Relaxed structures: Fm-3m Pt(110) on P63/mcm Hf5Si3(10-10)

4 cells of Pt(110) on 1 of Hf5Si3(10-10), with [1-10] along [0001]; the film is strained by −0.3% and −2.0% in the plane and +2.0% along its normal. The learned potential PET-MAD placed the film on the substrate, for up to three pairs of terminations. DFT then relaxed up to 6 Å on each side of the interface, with the rest of the substrate held and the rest of the film rigid, and the same atoms of each slab alone.

The strained slab of Fm-3m Pt(110) alone (Pt36), relaxed in r2SCAN+rVV10:
36
Lattice="5.4561 0 0 0 7.8458 0 0 0 25.6" pbc="T T F"
Pt 2.611 3.914 7.301
Pt 5.34 3.914 7.301
Pt 2.611 7.837 7.301
Pt 5.34 7.837 7.301
Pt 1.246 1.952 8.521
Pt 3.974 1.952 8.521
Pt 1.246 5.875 8.522
Pt 3.974 5.875 8.522
Pt 2.607 3.913 10.013
Pt 5.335 3.913 10.013
Pt 2.607 7.837 10.013
Pt 5.335 7.837 10.013
Pt 1.242 1.952 11.402
Pt 3.97 1.952 11.402
Pt 1.242 5.875 11.402
Pt 3.97 5.875 11.402
Pt 2.606 3.913 12.806
Pt 5.334 3.913 12.806
Pt 2.606 7.836 12.806
Pt 5.334 7.836 12.806
Pt 1.243 1.953 14.198
Pt 3.971 1.953 14.198
Pt 1.243 5.875 14.198
Pt 3.971 5.875 14.198
Pt 2.609 3.915 15.613
Pt 5.337 3.915 15.613
Pt 2.609 7.838 15.613
Pt 5.337 7.838 15.613
Pt 1.248 1.953 17.116
Pt 3.976 1.953 17.116
Pt 1.248 5.876 17.116
Pt 3.976 5.876 17.116
Pt 2.616 3.914 18.336
Pt 5.344 3.914 18.336
Pt 2.616 7.837 18.336
Pt 5.344 7.837 18.336

The interface (Hf20Pt36Si12), relaxed in r2SCAN+rVV10:
68
Lattice="5.4561 0 0 0 7.8458 0 0 0 38.4" pbc="T T F"
Si 4.098 0.87 6.839
Si 1.359 6.978 6.835
Hf 1.365 1.866 6.918
Hf 4.088 5.982 6.916
Hf 4.093 2.942 8.489
Hf 1.364 4.902 8.488
Hf 0 0.001 9.1
Hf 2.728 0.001 9.096
Si 1.368 2.39 9.486
Si 4.094 5.456 9.484
Si 4.092 1.54 10.958
Si 1.366 6.304 10.956
Hf 0 3.922 11.353
Hf 2.728 3.924 11.352
Hf 1.364 0.991 11.897
Hf 4.092 6.855 11.897
Hf 4.092 1.981 13.613
Si 1.364 3.064 13.613
Si 4.092 4.782 13.613
Hf 1.364 5.865 13.613
Hf 1.365 0.941 15.272
Hf 4.093 6.906 15.271
Hf 0.001 3.925 15.87
Hf 2.729 3.922 15.87
Si 4.095 1.557 16.302
Si 1.366 6.29 16.302
Si 1.362 2.343 17.545
Si 4.09 5.504 17.544
Hf 2.726 0.002 18.198
Hf 5.454 7.845 18.198
Hf 4.099 3.15 18.822
Hf 1.37 4.698 18.821
Pt 1.353 1.917 19.856
Pt 4.082 5.931 19.856
Pt 4.083 1.146 20.29
Pt 1.356 6.701 20.291
Pt 0.01 3.936 21.227
Pt 2.738 3.912 21.227
Pt 2.719 0.002 22.154
Pt 5.447 0 22.154
Pt 1.355 2.183 22.992
Pt 4.083 5.666 22.992
Pt 4.085 2.121 23.117
Pt 1.357 5.728 23.117
Pt 2.719 3.924 24.56
Pt 5.447 3.924 24.56
Pt 2.718 0.001 24.705
Pt 5.446 0.002 24.705
Pt 1.354 1.963 26.019
Pt 4.082 1.963 26.019
Pt 1.354 5.886 26.019
Pt 4.082 5.886 26.019
Pt 2.72 0.002 27.411
Pt 5.448 0.002 27.411
Pt 2.72 3.925 27.411
Pt 5.448 3.925 27.411
Pt 1.357 1.965 28.826
Pt 4.085 1.965 28.826
Pt 1.357 5.888 28.826
Pt 4.085 5.888 28.826
Pt 2.725 0.003 30.329
Pt 5.453 0.003 30.329
Pt 2.725 3.925 30.329
Pt 5.453 3.925 30.329
Pt 1.365 1.964 31.549
Pt 4.093 1.964 31.549
Pt 1.365 5.887 31.549
Pt 4.093 5.887 31.549

The interface (Hf20Pt36Si12), relaxed in r2SCAN+rVV10:
68
Lattice="5.4561 0 0 0 7.8458 0 0 0 38.4" pbc="T T F"
Si 1.361 2.375 6.784
Si 4.09 5.475 6.783
Hf 2.727 0.007 7.153
Hf 5.454 0.001 7.154
Hf 4.091 2.916 7.625
Hf 1.362 4.935 7.618
Si 4.092 0.881 9.405
Hf 4.09 5.891 9.449
Si 1.364 6.966 9.403
Hf 1.364 1.959 9.451
Hf 4.093 2.935 11.136
Hf 1.364 4.912 11.137
Hf 0 0 11.684
Hf 2.728 0 11.684
Si 1.364 2.391 12.072
Si 4.092 5.455 12.072
Si 4.092 1.532 13.56
Si 1.364 6.314 13.56
Hf 0.001 3.915 13.991
Hf 2.727 3.915 13.991
Hf 4.092 6.858 14.485
Hf 1.364 0.986 14.563
Hf 1.364 5.875 16.11
Hf 4.092 2.012 16.205
Si 1.364 3.095 16.329
Si 4.092 4.817 16.275
Hf 4.092 6.97 17.839
Hf 1.364 1.194 18.238
Si 1.364 6.451 18.504
Si 4.092 1.705 18.72
Hf 2.731 4.144 18.77
Hf 5.451 4.146 18.772
Pt 2.78 6.567 20.303
Pt 5.405 6.568 20.303
Pt 0.033 2.075 20.538
Pt 2.695 2.076 20.538
Pt 1.364 4.325 21.43
Pt 4.092 4.333 21.412
Pt 1.364 0.282 22.102
Pt 4.091 0.307 22.109
Pt 2.729 6.062 23.212
Pt 5.453 6.062 23.212
Pt 0.002 2.395 23.267
Pt 2.724 2.395 23.267
Pt 1.362 0.294 24.741
Pt 4.09 0.292 24.747
Pt 1.362 4.241 24.666
Pt 4.09 4.237 24.668
Pt 2.726 2.264 26.107
Pt 5.454 2.264 26.107
Pt 2.726 6.187 26.107
Pt 5.454 6.187 26.107
Pt 1.363 0.303 27.499
Pt 4.091 0.303 27.499
Pt 1.363 4.226 27.499
Pt 4.091 4.226 27.499
Pt 0.001 2.266 28.914
Pt 2.729 2.266 28.914
Pt 0.001 6.189 28.914
Pt 2.729 6.189 28.914
Pt 1.368 0.303 30.417
Pt 4.096 0.303 30.417
Pt 1.368 4.226 30.417
Pt 4.096 4.226 30.417
Pt 0.008 2.265 31.637
Pt 2.736 2.265 31.637
Pt 0.008 6.188 31.637
Pt 2.736 6.188 31.637
